Relaxed structures from a DFT study of these cases:
- the reaction OH* + Hacac → acac* + H2O (Hacac = acetylacetone (enol)) on amorphous HfO2 with 6.7 OH per nm²
- the reaction Hacac → acac* + H* (by O-H scission; Hacac = acetylacetone (enol)) on amorphous HfO2 with 6.7 OH per nm²
- acetylacetone (enol) adsorbed on amorphous HfO2 with 6.7 OH per nm²

They can include metastable forms and reference structures, such as a clean host or a free molecule. Learned potentials proposed many of the starting structures, and made any amorphous part.

A slab (C5H22Hf28O65), relaxed in r2SCAN+rVV10 with the first 49 atoms held:
120
Lattice="11.0452 0 0 -0.3012 10.8186 0 0 0 35" pbc="T T F"
H 3.936 6.808 6
O 4.146 7.474 6.655
H 0.503 1.544 7.021
H 2.618 3.776 7.006
O 1.034 0.885 7.479
O 1.971 3.436 7.627
H 6.892 8.544 7.691
O 1.544 9.102 7.87
O 9.528 8.735 8.066
Hf 3.057 7.979 8.209
H 4.377 10.627 8.22
O 2.018 6.307 8.3
O 4.565 9.685 8.312
O 6.901 8.256 8.61
Hf -0.088 9.996 8.558
O 10.165 4.413 8.75
Hf 2.333 1.742 8.914
O 4.261 1.958 8.916
Hf 1.026 4.792 8.981
H 6.879 6.044 8.958
O 9.872 0.572 9.287
O 6.962 5.309 9.578
O 7.57 2.533 9.751
Hf 8.725 8.243 9.782
O 1.72 0.124 9.932
Hf 5.617 9.168 10.042
O 1.548 3.061 10.13
Hf 8.717 4.309 10.109
O 3.958 7.954 10.117
Hf 5.618 2.347 10.356
O 9.403 6.454 10.39
O 10.53 9.066 10.431
O 5.564 0.263 10.567
Hf 8.797 1.012 10.78
O 7.66 9.826 10.836
O 0.983 5.385 10.872
O 5.046 4.194 10.951
O 6.887 7.56 10.973
O 9.74 2.813 11.216
Hf 6.206 5.764 11.69
O 1.466 8.172 11.661
Hf 0.732 10.249 11.7
Hf -0.152 6.857 11.828
Hf 0.517 3.438 11.92
O 7.726 4.499 11.956
O 4.279 2.08 12.061
O 6.846 1.814 12.203
Hf 3.387 7.977 12.179
O 5.192 9.052 12.168
O 9.979 0.157 12.236
O 0.992 1.483 12.344
O 4.169 6.112 12.328
O 2.796 10.163 12.549
Hf 5.187 0.303 12.642
O 10.297 5.037 12.589
Hf 4.017 3.999 12.755
O 9.397 8.087 12.796
Hf 7.368 8.715 12.773
O 2.08 3.873 13.171
O 6.727 6.893 13.475
Hf 7.474 3.122 13.61
O 5.762 4.24 13.596
O 6.682 10.464 13.561
O 0.452 9.893 13.721
O 0.389 6.864 13.92
Hf 10.778 1.06 13.967
O 8.85 1.711 14.212
O -0.084 3.154 14.233
O 3.011 8.108 14.252
O 4.385 0.209 14.506
Hf 10.222 5.143 14.571
Hf 10.148 8.577 14.738
Hf 2.244 10.079 14.737
O 8.279 4.696 14.785
H 5.769 4.879 14.891
O 7.946 8.749 14.87
O 3.18 5.206 15.025
O 1.539 1.223 15.096
O 6.561 1.898 15.132
Hf 7.943 0.171 15.248
Hf 1.849 3.322 15.17
O 3.883 2.867 15.315
O 9.649 10.501 15.345
Hf 7.418 6.683 15.384
Hf 1.918 6.804 15.386
O 9.464 6.819 15.64
O 0.728 5.05 15.837
O 5.854 5.315 15.814
O 0.975 8.615 15.873
Hf 4.918 1.313 16.086
O 3.103 10.646 16.694
O 6.108 10.613 16.651
Hf 4.18 4.665 16.788
H 5.995 9.676 16.891
O 6.664 7.592 17.002
O 8.636 1.479 17.095
H 0.289 0.426 17.25
H 7.92 3.07 17.217
O 2.942 6.44 17.196
O 2.324 3.6 17.264
H 2.527 10.635 17.461
O 5.024 2.793 17.616
O 8.021 3.96 17.647
H 1.655 4.221 17.578
H 6.058 7.074 17.557
C 9.681 1.627 17.794
H 9.752 6.002 17.938
H 3.197 6.933 17.979
C 10.599 0.48 18.061
H 9.751 10.357 18.059
C 9.198 3.996 18.245
C 10.014 2.896 18.343
H 5.399 2.82 18.497
O 4.973 5.515 18.461
H 5.806 5.167 18.791
C 9.549 5.332 18.782
H 10.944 2.993 18.885
H 0.082 0.621 19.003
H 8.703 5.758 19.326
H 10.426 5.289 19.422

A slab (C5H22Hf28O65), relaxed in r2SCAN+rVV10 with the first 49 atoms held:
120
Lattice="11.0452 0 0 -0.3012 10.8186 0 0 0 35" pbc="T T F"
H 3.936 6.808 6
O 4.146 7.474 6.655
H 0.503 1.544 7.021
H 2.618 3.776 7.006
O 1.034 0.885 7.479
O 1.971 3.436 7.627
H 6.892 8.544 7.691
O 1.544 9.102 7.87
O 9.528 8.735 8.066
Hf 3.057 7.979 8.209
H 4.377 10.627 8.22
O 2.018 6.307 8.3
O 4.565 9.685 8.312
O 6.901 8.256 8.61
Hf -0.088 9.996 8.558
O 10.165 4.413 8.75
Hf 2.333 1.742 8.914
O 4.261 1.958 8.916
Hf 1.026 4.792 8.981
H 6.879 6.044 8.958
O 9.872 0.572 9.287
O 6.962 5.309 9.578
O 7.57 2.533 9.751
Hf 8.725 8.243 9.782
O 1.72 0.124 9.932
Hf 5.617 9.168 10.042
O 1.548 3.061 10.13
Hf 8.717 4.309 10.109
O 3.958 7.954 10.117
Hf 5.618 2.347 10.356
O 9.403 6.454 10.39
O 10.53 9.066 10.431
O 5.564 0.263 10.567
Hf 8.797 1.012 10.78
O 7.66 9.826 10.836
O 0.983 5.385 10.872
O 5.046 4.194 10.951
O 6.887 7.56 10.973
O 9.74 2.813 11.216
Hf 6.206 5.764 11.69
O 1.466 8.172 11.661
Hf 0.732 10.249 11.7
Hf -0.152 6.857 11.828
Hf 0.517 3.438 11.92
O 7.726 4.499 11.956
O 4.279 2.08 12.061
O 6.846 1.814 12.203
Hf 3.387 7.977 12.179
O 5.192 9.052 12.168
O 9.98 0.157 12.238
O 0.99 1.484 12.345
O 4.168 6.112 12.327
O 2.799 10.167 12.548
Hf 5.181 0.302 12.642
O 10.306 5.036 12.602
Hf 4.019 4.002 12.756
O 9.399 8.086 12.791
Hf 7.369 8.716 12.767
O 2.082 3.87 13.176
O 6.722 6.896 13.475
O 6.682 10.464 13.547
Hf 7.474 3.121 13.607
O 5.758 4.238 13.607
O 0.458 9.893 13.721
O 0.392 6.864 13.923
Hf 10.785 1.06 13.975
O 8.854 1.713 14.206
O 3.017 8.109 14.25
O -0.082 3.151 14.256
O 4.395 0.2 14.513
Hf 10.219 5.141 14.588
Hf 10.153 8.575 14.733
Hf 2.246 10.088 14.745
O 8.265 4.712 14.752
H 5.795 4.859 14.923
O 7.951 8.756 14.86
O 3.197 5.202 15.029
O 1.557 1.221 15.086
O 6.565 1.887 15.121
Hf 7.944 0.165 15.23
Hf 1.857 3.32 15.175
O 3.891 2.863 15.333
O 9.657 10.499 15.35
Hf 7.422 6.688 15.378
Hf 1.927 6.805 15.379
O 9.463 6.825 15.634
O 0.744 5.051 15.838
O 5.883 5.295 15.846
O 0.981 8.615 15.875
Hf 4.933 1.31 16.092
O 6.124 10.601 16.652
O 3.105 10.657 16.703
Hf 4.185 4.66 16.796
H 6.007 9.657 16.867
H 8.627 3.127 16.985
O 6.643 7.621 16.978
O 8.688 1.462 17.05
O 2.937 6.437 17.195
O 2.34 3.588 17.271
O 8.985 3.98 17.363
H 2.5 10.7 17.446
H 6.048 7.104 17.542
O 5.041 2.791 17.626
H 1.682 4.198 17.62
H 10.461 10.372 17.682
C 9.556 1.264 17.95
H 3.199 6.928 17.977
H -0.104 5.482 18.127
H 8.807 10.004 18.166
C 9.883 3.667 18.277
C 9.638 10.692 18.331
H 5.444 2.805 18.494
O 4.931 5.526 18.486
C 10.187 2.364 18.592
C 10.511 4.851 18.911
H 5.721 5.196 18.917
H 10.937 2.175 19.346
H 9.743 5.45 19.407
H 9.971 10.642 19.367
H 0.228 4.566 19.632

A slab (C5H22Hf28O65), relaxed in r2SCAN+rVV10 with the first 49 atoms held:
120
Lattice="11.0452 0 0 -0.3012 10.8186 0 0 0 35" pbc="T T F"
H 3.936 6.808 6
O 4.146 7.474 6.655
H 0.503 1.544 7.021
H 2.618 3.776 7.006
O 1.034 0.885 7.479
O 1.971 3.436 7.627
H 6.892 8.544 7.691
O 1.544 9.102 7.87
O 9.528 8.735 8.066
Hf 3.057 7.979 8.209
H 4.377 10.627 8.22
O 2.018 6.307 8.3
O 4.565 9.685 8.312
O 6.901 8.256 8.61
Hf -0.088 9.996 8.558
O 10.165 4.413 8.75
Hf 2.333 1.742 8.914
O 4.261 1.958 8.916
Hf 1.026 4.792 8.981
H 6.879 6.044 8.958
O 9.872 0.572 9.287
O 6.962 5.309 9.578
O 7.57 2.533 9.751
Hf 8.725 8.243 9.782
O 1.72 0.124 9.932
Hf 5.617 9.168 10.042
O 1.548 3.061 10.13
Hf 8.717 4.309 10.109
O 3.958 7.954 10.117
Hf 5.618 2.347 10.356
O 9.403 6.454 10.39
O 10.53 9.066 10.431
O 5.564 0.263 10.567
Hf 8.797 1.012 10.78
O 7.66 9.826 10.836
O 0.983 5.385 10.872
O 5.046 4.194 10.951
O 6.887 7.56 10.973
O 9.74 2.813 11.216
Hf 6.206 5.764 11.69
O 1.466 8.172 11.661
Hf 0.732 10.249 11.7
Hf -0.152 6.857 11.828
Hf 0.517 3.438 11.92
O 7.726 4.499 11.956
O 4.279 2.08 12.061
O 6.846 1.814 12.203
Hf 3.387 7.977 12.179
O 5.192 9.052 12.168
O 9.95 0.166 12.263
O 0.977 1.476 12.332
O 4.174 6.113 12.333
O 2.798 10.181 12.54
Hf 5.144 0.296 12.633
O 10.292 5.042 12.588
Hf 4.029 4 12.785
O 9.399 8.091 12.789
Hf 7.375 8.702 12.75
O 2.087 3.884 13.16
O 6.732 6.887 13.47
O 6.686 10.465 13.507
Hf 7.481 3.122 13.602
O 5.786 4.253 13.61
O 0.451 9.902 13.724
O 0.39 6.873 13.909
Hf 10.78 1.063 13.982
O -0.077 3.158 14.201
O 3.019 8.118 14.24
O 8.855 1.73 14.288
O 4.429 0.132 14.533
Hf 10.235 5.15 14.572
Hf 10.154 8.586 14.735
O 8.289 4.698 14.797
O 7.933 8.754 14.847
Hf 2.239 10.085 14.767
H 5.821 4.852 14.928
O 3.221 5.219 15.003
O 1.562 1.232 15.051
O 6.559 1.88 15.121
Hf 7.907 0.134 15.167
O 3.903 2.865 15.222
Hf 1.85 3.318 15.152
Hf 7.429 6.69 15.376
Hf 1.933 6.802 15.365
O 9.628 10.502 15.361
O 9.466 6.832 15.623
O 0.765 5.056 15.798
O 5.907 5.284 15.855
O 0.987 8.61 15.854
Hf 4.894 1.331 16.07
O 3.045 10.729 16.709
O 6.184 10.675 16.692
H 8.373 3.538 16.763
Hf 4.185 4.687 16.78
O 6.681 7.614 16.992
H 6.07 9.744 16.959
O 2.385 3.565 17.227
O 2.968 6.464 17.161
H 2.642 0.014 17.367
O 10.781 2.587 17.501
H 0.357 1.768 17.642
O 5.012 2.789 17.624
H 1.666 4.063 17.634
H 6.092 7.106 17.572
C 9.577 2.145 17.825
C 8.499 3.161 17.783
O 0.633 0.35 17.983
H 3.165 6.923 17.981
H -0.241 8.714 18.037
H 7.547 2.751 18.113
H 9.024 8.95 18.069
C 9.393 0.825 18.157
C 10.212 10.746 18.177
H 8.405 0.467 18.412
H 8.779 4.014 18.407
O 4.901 5.513 18.493
C 9.986 9.295 18.459
H 4.821 2.705 18.561
H 5.642 5.104 18.944
H 9.968 9.142 19.543

A slab (C5H22Hf28O65), relaxed in r2SCAN+rVV10 with the first 49 atoms held:
120
Lattice="11.0452 0 0 -0.3012 10.8186 0 0 0 35" pbc="T T F"
H 3.936 6.808 6
O 4.146 7.474 6.655
H 0.503 1.544 7.021
H 2.618 3.776 7.006
O 1.034 0.885 7.479
O 1.971 3.436 7.627
H 6.892 8.544 7.691
O 1.544 9.102 7.87
O 9.528 8.735 8.066
Hf 3.057 7.979 8.209
H 4.377 10.627 8.22
O 2.018 6.307 8.3
O 4.565 9.685 8.312
O 6.901 8.256 8.61
Hf -0.088 9.996 8.558
O 10.165 4.413 8.75
Hf 2.333 1.742 8.914
O 4.261 1.958 8.916
Hf 1.026 4.792 8.981
H 6.879 6.044 8.958
O 9.872 0.572 9.287
O 6.962 5.309 9.578
O 7.57 2.533 9.751
Hf 8.725 8.243 9.782
O 1.72 0.124 9.932
Hf 5.617 9.168 10.042
O 1.548 3.061 10.13
Hf 8.717 4.309 10.109
O 3.958 7.954 10.117
Hf 5.618 2.347 10.356
O 9.403 6.454 10.39
O 10.53 9.066 10.431
O 5.564 0.263 10.567
Hf 8.797 1.012 10.78
O 7.66 9.826 10.836
O 0.983 5.385 10.872
O 5.046 4.194 10.951
O 6.887 7.56 10.973
O 9.74 2.813 11.216
Hf 6.206 5.764 11.69
O 1.466 8.172 11.661
Hf 0.732 10.249 11.7
Hf -0.152 6.857 11.828
Hf 0.517 3.438 11.92
O 7.726 4.499 11.956
O 4.279 2.08 12.061
O 6.846 1.814 12.203
Hf 3.387 7.977 12.179
O 5.192 9.052 12.168
O 9.953 0.165 12.26
O 0.98 1.474 12.333
O 4.175 6.113 12.335
O 2.799 10.179 12.542
Hf 5.147 0.298 12.632
O 10.292 5.044 12.589
Hf 4.026 4.001 12.781
O 9.395 8.091 12.786
Hf 7.372 8.701 12.752
O 2.088 3.877 13.168
O 6.728 6.885 13.47
O 6.684 10.465 13.512
Hf 7.483 3.124 13.603
O 5.78 4.241 13.614
O 0.453 9.899 13.722
O 0.386 6.878 13.908
Hf 10.78 1.063 13.979
O -0.077 3.157 14.188
O 3.019 8.12 14.24
O 8.853 1.725 14.281
O 4.422 0.151 14.528
Hf 10.232 5.143 14.573
Hf 10.152 8.579 14.728
O 8.284 4.699 14.79
O 7.931 8.749 14.848
Hf 2.24 10.083 14.759
H 5.815 4.849 14.932
O 3.225 5.221 15.01
O 1.559 1.226 15.061
O 6.568 1.881 15.134
Hf 7.909 0.132 15.171
Hf 1.838 3.315 15.166
O 3.894 2.865 15.254
O 9.627 10.495 15.347
Hf 7.426 6.684 15.375
Hf 1.932 6.802 15.368
O 9.464 6.828 15.626
O 0.772 5.067 15.786
O 5.902 5.284 15.857
O 0.982 8.611 15.859
Hf 4.9 1.332 16.074
O 3.068 10.701 16.708
O 6.172 10.654 16.684
Hf 4.177 4.686 16.787
H 6.052 9.719 16.934
H 7.75 3.383 16.988
O 6.677 7.609 16.995
O 10.681 2.737 17.247
O 2.376 3.567 17.236
O 2.961 6.465 17.169
H 2.399 10.782 17.397
H 0.404 1.406 17.5
O 5.03 2.798 17.612
H 1.642 4.041 17.645
H 6.079 7.099 17.563
C 9.534 2.422 17.666
H 8.934 4.467 17.747
O 0.429 0.436 17.811
C 8.479 3.478 17.799
H 10.415 8.895 17.919
C 9.226 1.076 18.018
H 3.165 6.933 17.982
C 10.229 0.124 18.074
H 8.226 0.806 18.331
H 8.68 9.21 18.251
O 4.916 5.523 18.489
C 9.704 9.527 18.456
H 5.09 2.762 18.567
H 7.938 3.359 18.74
H 5.691 5.154 18.918
H 9.897 9.399 19.526

A slab (C5H22Hf28O65), relaxed in r2SCAN+rVV10 with the first 49 atoms held:
120
Lattice="11.0452 0 0 -0.3012 10.8186 0 0 0 35" pbc="T T F"
H 3.936 6.808 6
O 4.146 7.474 6.655
H 0.503 1.544 7.021
H 2.618 3.776 7.006
O 1.034 0.885 7.479
O 1.971 3.436 7.627
H 6.892 8.544 7.691
O 1.544 9.102 7.87
O 9.528 8.735 8.066
Hf 3.057 7.979 8.209
H 4.377 10.627 8.22
O 2.018 6.307 8.3
O 4.565 9.685 8.312
O 6.901 8.256 8.61
Hf -0.088 9.996 8.558
O 10.165 4.413 8.75
Hf 2.333 1.742 8.914
O 4.261 1.958 8.916
Hf 1.026 4.792 8.981
H 6.879 6.044 8.958
O 9.872 0.572 9.287
O 6.962 5.309 9.578
O 7.57 2.533 9.751
Hf 8.725 8.243 9.782
O 1.72 0.124 9.932
Hf 5.617 9.168 10.042
O 1.548 3.061 10.13
Hf 8.717 4.309 10.109
O 3.958 7.954 10.117
Hf 5.618 2.347 10.356
O 9.403 6.454 10.39
O 10.53 9.066 10.431
O 5.564 0.263 10.567
Hf 8.797 1.012 10.78
O 7.66 9.826 10.836
O 0.983 5.385 10.872
O 5.046 4.194 10.951
O 6.887 7.56 10.973
O 9.74 2.813 11.216
Hf 6.206 5.764 11.69
O 1.466 8.172 11.661
Hf 0.732 10.249 11.7
Hf -0.152 6.857 11.828
Hf 0.517 3.438 11.92
O 7.726 4.499 11.956
O 4.279 2.08 12.061
O 6.846 1.814 12.203
Hf 3.387 7.977 12.179
O 5.192 9.052 12.168
O 9.98 0.157 12.239
O 0.99 1.485 12.345
O 4.169 6.112 12.328
O 2.799 10.167 12.548
Hf 5.18 0.302 12.641
O 10.306 5.036 12.603
Hf 4.02 4.002 12.758
O 9.4 8.086 12.792
Hf 7.369 8.716 12.766
O 2.082 3.87 13.175
O 6.723 6.897 13.475
O 6.682 10.464 13.545
Hf 7.474 3.122 13.605
O 5.761 4.24 13.606
O 0.458 9.894 13.722
O 0.392 6.865 13.923
Hf 10.785 1.059 13.975
O 8.855 1.713 14.207
O 3.017 8.11 14.25
O -0.081 3.151 14.255
O 4.396 0.198 14.514
Hf 10.22 5.141 14.59
Hf 10.153 8.576 14.733
Hf 2.247 10.086 14.746
O 8.266 4.713 14.753
H 5.798 4.86 14.922
O 7.951 8.756 14.86
O 3.2 5.205 15.027
O 1.557 1.223 15.086
O 6.565 1.887 15.119
Hf 7.943 0.165 15.228
Hf 1.858 3.319 15.173
O 3.893 2.864 15.326
Hf 7.423 6.689 15.377
Hf 1.928 6.805 15.378
O 9.657 10.5 15.351
O 9.464 6.826 15.634
O 0.747 5.051 15.837
O 5.885 5.296 15.846
O 0.982 8.615 15.875
Hf 4.932 1.311 16.089
O 6.124 10.602 16.651
O 3.105 10.659 16.703
Hf 4.186 4.661 16.794
H 6.004 9.658 16.864
O 8.685 1.461 17.047
H 8.656 3.12 16.97
O 6.644 7.623 16.978
O 2.936 6.436 17.194
O 2.342 3.587 17.269
O 9.025 3.971 17.345
H 2.496 10.708 17.444
H 6.048 7.106 17.541
O 5.039 2.793 17.623
H 1.686 4.2 17.616
H 10.414 10.34 17.705
C 9.535 1.251 17.96
H 3.199 6.927 17.977
H -0.074 5.456 18.138
H 8.75 9.998 18.172
C 9.898 3.649 18.28
C 9.59 10.672 18.346
H 5.435 2.806 18.494
O 4.929 5.527 18.486
C 10.172 2.343 18.611
C 10.534 4.826 18.919
H 5.719 5.196 18.916
H 10.904 2.146 19.38
H 9.768 5.43 19.412
H 9.911 10.617 19.385
H 0.245 4.534 19.643

A slab (C5H22Hf28O65), relaxed in r2SCAN+rVV10 with the first 49 atoms held:
120
Lattice="11.0452 0 0 -0.3012 10.8186 0 0 0 35" pbc="T T F"
H 3.936 6.808 6
O 4.146 7.474 6.655
H 0.503 1.544 7.021
H 2.618 3.776 7.006
O 1.034 0.885 7.479
O 1.971 3.436 7.627
H 6.892 8.544 7.691
O 1.544 9.102 7.87
O 9.528 8.735 8.066
Hf 3.057 7.979 8.209
H 4.377 10.627 8.22
O 2.018 6.307 8.3
O 4.565 9.685 8.312
O 6.901 8.256 8.61
Hf -0.088 9.996 8.558
O 10.165 4.413 8.75
Hf 2.333 1.742 8.914
O 4.261 1.958 8.916
Hf 1.026 4.792 8.981
H 6.879 6.044 8.958
O 9.872 0.572 9.287
O 6.962 5.309 9.578
O 7.57 2.533 9.751
Hf 8.725 8.243 9.782
O 1.72 0.124 9.932
Hf 5.617 9.168 10.042
O 1.548 3.061 10.13
Hf 8.717 4.309 10.109
O 3.958 7.954 10.117
Hf 5.618 2.347 10.356
O 9.403 6.454 10.39
O 10.53 9.066 10.431
O 5.564 0.263 10.567
Hf 8.797 1.012 10.78
O 7.66 9.826 10.836
O 0.983 5.385 10.872
O 5.046 4.194 10.951
O 6.887 7.56 10.973
O 9.74 2.813 11.216
Hf 6.206 5.764 11.69
O 1.466 8.172 11.661
Hf 0.732 10.249 11.7
Hf -0.152 6.857 11.828
Hf 0.517 3.438 11.92
O 7.726 4.499 11.956
O 4.279 2.08 12.061
O 6.846 1.814 12.203
Hf 3.387 7.977 12.179
O 5.192 9.052 12.168
O 9.952 0.165 12.261
O 0.979 1.473 12.332
O 4.174 6.112 12.332
O 2.799 10.179 12.542
Hf 5.148 0.298 12.632
O 10.292 5.043 12.589
Hf 4.026 4.003 12.78
O 9.395 8.091 12.785
Hf 7.372 8.701 12.751
O 2.088 3.873 13.168
O 6.728 6.884 13.47
O 6.685 10.464 13.511
Hf 7.483 3.123 13.604
O 5.779 4.239 13.615
O 0.453 9.898 13.722
O 0.386 6.877 13.908
Hf 10.78 1.063 13.979
O -0.077 3.157 14.187
O 3.019 8.119 14.239
O 8.854 1.726 14.282
O 4.422 0.151 14.529
Hf 10.231 5.143 14.573
Hf 10.153 8.578 14.729
O 8.284 4.699 14.79
O 7.931 8.749 14.847
Hf 2.24 10.082 14.759
H 5.814 4.848 14.933
O 3.224 5.216 15.008
O 1.56 1.225 15.061
O 6.569 1.879 15.135
Hf 7.91 0.132 15.17
Hf 1.838 3.315 15.168
O 3.894 2.863 15.265
O 9.628 10.495 15.347
Hf 7.426 6.685 15.375
Hf 1.933 6.8 15.367
O 9.463 6.828 15.627
O 0.771 5.068 15.786
O 5.901 5.284 15.857
O 0.982 8.609 15.859
Hf 4.902 1.328 16.078
O 3.071 10.698 16.709
O 6.175 10.652 16.685
Hf 4.178 4.681 16.788
H 6.057 9.716 16.933
H 7.758 3.391 16.981
O 6.674 7.612 16.993
O 10.678 2.725 17.234
O 2.374 3.57 17.239
O 2.965 6.463 17.166
H 2.407 10.776 17.403
H 0.406 1.385 17.496
O 5.032 2.797 17.614
H 1.641 4.05 17.644
H 6.075 7.102 17.559
C 9.534 2.417 17.661
H 8.944 4.464 17.75
O 0.422 0.419 17.813
C 8.484 3.477 17.795
H 10.363 8.881 17.906
C 9.222 1.074 18.023
H 3.168 6.93 17.98
C 10.22 0.118 18.081
H 8.223 0.81 18.34
H 8.653 9.223 18.323
O 4.916 5.521 18.49
C 9.69 9.525 18.476
H 5.132 2.767 18.566
H 7.939 3.357 18.734
H 5.69 5.16 18.926
H 9.938 9.395 19.534

A slab (H14Hf28O63), relaxed in r2SCAN+rVV10 with the first 49 atoms held:
105
Lattice="11.0452 0 0 -0.3012 10.8186 0 0 0 35" pbc="T T F"
H 3.936 6.808 6
O 4.146 7.474 6.655
H 0.503 1.544 7.021
H 2.618 3.776 7.006
O 1.034 0.885 7.479
O 1.971 3.436 7.627
H 6.892 8.544 7.691
O 1.544 9.102 7.87
O 9.528 8.735 8.066
Hf 3.057 7.979 8.209
H 4.377 10.627 8.22
O 2.018 6.307 8.3
O 4.565 9.685 8.312
O 6.901 8.256 8.61
Hf -0.088 9.996 8.558
O 10.165 4.413 8.75
Hf 2.333 1.742 8.914
O 4.261 1.958 8.916
Hf 1.026 4.792 8.981
H 6.879 6.044 8.958
O 9.872 0.572 9.287
O 6.962 5.309 9.578
O 7.57 2.533 9.751
Hf 8.725 8.243 9.782
O 1.72 0.124 9.932
Hf 5.617 9.168 10.042
O 1.548 3.061 10.13
Hf 8.717 4.309 10.109
O 3.958 7.954 10.117
Hf 5.618 2.347 10.356
O 9.403 6.454 10.39
O 10.53 9.066 10.431
O 5.564 0.263 10.567
Hf 8.797 1.012 10.78
O 7.66 9.826 10.836
O 0.983 5.385 10.872
O 5.046 4.194 10.951
O 6.887 7.56 10.973
O 9.74 2.813 11.216
Hf 6.206 5.764 11.69
O 1.466 8.172 11.661
Hf 0.732 10.249 11.7
Hf -0.152 6.857 11.828
Hf 0.517 3.438 11.92
O 7.726 4.499 11.956
O 4.279 2.08 12.061
O 6.846 1.814 12.203
Hf 3.387 7.977 12.179
O 5.192 9.052 12.168
O 9.956 0.163 12.263
O 0.979 1.477 12.338
O 4.173 6.113 12.328
O 2.797 10.177 12.549
Hf 5.153 0.3 12.634
O 10.298 5.037 12.595
Hf 7.383 8.698 12.744
Hf 4.026 4.006 12.767
O 9.406 8.09 12.791
O 2.089 3.869 13.16
O 6.732 6.886 13.466
O 6.689 10.46 13.489
Hf 7.482 3.125 13.61
O 5.774 4.242 13.608
O 0.45 9.903 13.728
O 0.391 6.87 13.918
Hf 10.789 1.063 13.99
O -0.071 3.154 14.231
O 3.019 8.108 14.241
O 8.86 1.725 14.261
O 4.431 0.15 14.532
Hf 10.226 5.153 14.58
O 8.283 4.701 14.798
Hf 10.157 8.594 14.752
O 7.942 8.764 14.833
Hf 2.248 10.083 14.76
H 5.801 4.862 14.924
O 3.203 5.197 15.012
Hf 7.912 0.129 15.142
O 1.574 1.224 15.069
O 6.564 1.866 15.097
Hf 1.864 3.327 15.161
O 3.907 2.858 15.3
Hf 7.418 6.694 15.374
Hf 1.932 6.8 15.375
O 9.629 10.519 15.394
O 9.458 6.838 15.619
O 0.748 5.049 15.82
O 5.884 5.303 15.844
O 0.994 8.618 15.859
Hf 4.93 1.321 16.087
O 3.115 10.673 16.708
O 6.245 10.695 16.708
Hf 4.19 4.665 16.8
O 6.625 7.652 16.943
H 6.151 9.764 16.99
O 2.349 3.587 17.247
O 2.964 6.452 17.168
H 6.036 7.148 17.525
H 2.51 10.73 17.453
O 5.028 2.789 17.62
H 1.678 4.166 17.628
H 3.173 6.917 17.981
H 5.334 2.779 18.528
O 4.92 5.519 18.486
H 5.694 5.196 18.951

A slab (C5H22Hf28O65), relaxed in r2SCAN+rVV10 with the first 49 atoms held:
120
Lattice="11.0452 0 0 -0.3012 10.8186 0 0 0 35" pbc="T T F"
H 3.936 6.808 6
O 4.146 7.474 6.655
H 0.503 1.544 7.021
H 2.618 3.776 7.006
O 1.034 0.885 7.479
O 1.971 3.436 7.627
H 6.892 8.544 7.691
O 1.544 9.102 7.87
O 9.528 8.735 8.066
Hf 3.057 7.979 8.209
H 4.377 10.627 8.22
O 2.018 6.307 8.3
O 4.565 9.685 8.312
O 6.901 8.256 8.61
Hf -0.088 9.996 8.558
O 10.165 4.413 8.75
Hf 2.333 1.742 8.914
O 4.261 1.958 8.916
Hf 1.026 4.792 8.981
H 6.879 6.044 8.958
O 9.872 0.572 9.287
O 6.962 5.309 9.578
O 7.57 2.533 9.751
Hf 8.725 8.243 9.782
O 1.72 0.124 9.932
Hf 5.617 9.168 10.042
O 1.548 3.061 10.13
Hf 8.717 4.309 10.109
O 3.958 7.954 10.117
Hf 5.618 2.347 10.356
O 9.403 6.454 10.39
O 10.53 9.066 10.431
O 5.564 0.263 10.567
Hf 8.797 1.012 10.78
O 7.66 9.826 10.836
O 0.983 5.385 10.872
O 5.046 4.194 10.951
O 6.887 7.56 10.973
O 9.74 2.813 11.216
Hf 6.206 5.764 11.69
O 1.466 8.172 11.661
Hf 0.732 10.249 11.7
Hf -0.152 6.857 11.828
Hf 0.517 3.438 11.92
O 7.726 4.499 11.956
O 4.279 2.08 12.061
O 6.846 1.814 12.203
Hf 3.387 7.977 12.179
O 5.192 9.052 12.168
O 9.986 0.184 12.245
O 1.009 1.505 12.349
O 4.193 6.134 12.349
O 2.792 10.192 12.546
Hf 5.148 0.289 12.642
O 10.27 5.053 12.621
Hf 4.038 3.956 12.823
O 9.424 8.139 12.789
Hf 7.387 8.688 12.769
O 2.069 4.01 13.139
Hf 7.465 3.114 13.525
O 6.844 6.886 13.534
O 6.694 10.465 13.495
O 5.823 4.344 13.569
O 0.456 9.938 13.731
O 0.408 6.885 13.917
Hf 10.785 1.091 13.985
O 8.856 1.759 14.214
O -0.056 3.177 14.214
O 3.005 8.142 14.252
O 4.448 0.09 14.537
Hf 10.266 5.192 14.602
Hf 10.15 8.655 14.733
H 5.768 5.067 14.794
Hf 2.248 10.115 14.77
O 6.496 1.906 14.938
O 3.867 2.821 14.859
O 7.961 8.849 14.879
O 8.326 4.527 14.992
O 1.547 1.255 15.089
Hf 1.884 3.344 15.102
O 3.215 5.273 15.072
Hf 7.89 0.213 15.15
Hf 1.92 6.85 15.374
O 9.628 10.583 15.398
O 9.444 6.878 15.528
Hf 7.359 6.902 15.587
O 5.821 5.503 15.727
O 0.767 5.052 15.816
H 8.178 4.058 15.875
O 0.973 8.659 15.87
Hf 4.875 1.451 15.973
O 3.377 0.021 16.704
O 6.464 0.036 16.661
Hf 4.239 4.905 16.822
O 6.284 8.102 16.79
H 6.021 9.898 16.873
O 8.135 2.961 17.081
O 2.586 3.501 17.152
O 2.826 6.526 17.242
O 5.273 3.083 17.317
H 2.734 0.191 17.398
H 6.243 3.185 17.399
O 7.878 5.795 17.416
H 10.308 1.455 17.541
H 5.778 7.599 17.451
H 1.894 3.885 17.704
C 9.058 3.138 17.93
H 3.048 7.079 17.995
H 10.197 7.306 17.964
C 8.909 5.639 18.153
C 9.781 1.901 18.393
C 9.472 4.39 18.437
O 5.006 5.904 18.386
H 5.901 5.654 18.643
H 9.045 1.163 18.72
C 9.544 6.871 18.729
H 8.774 7.608 18.961
H 10.306 4.383 19.128
H 10.492 2.09 19.196
H 10.146 6.659 19.61
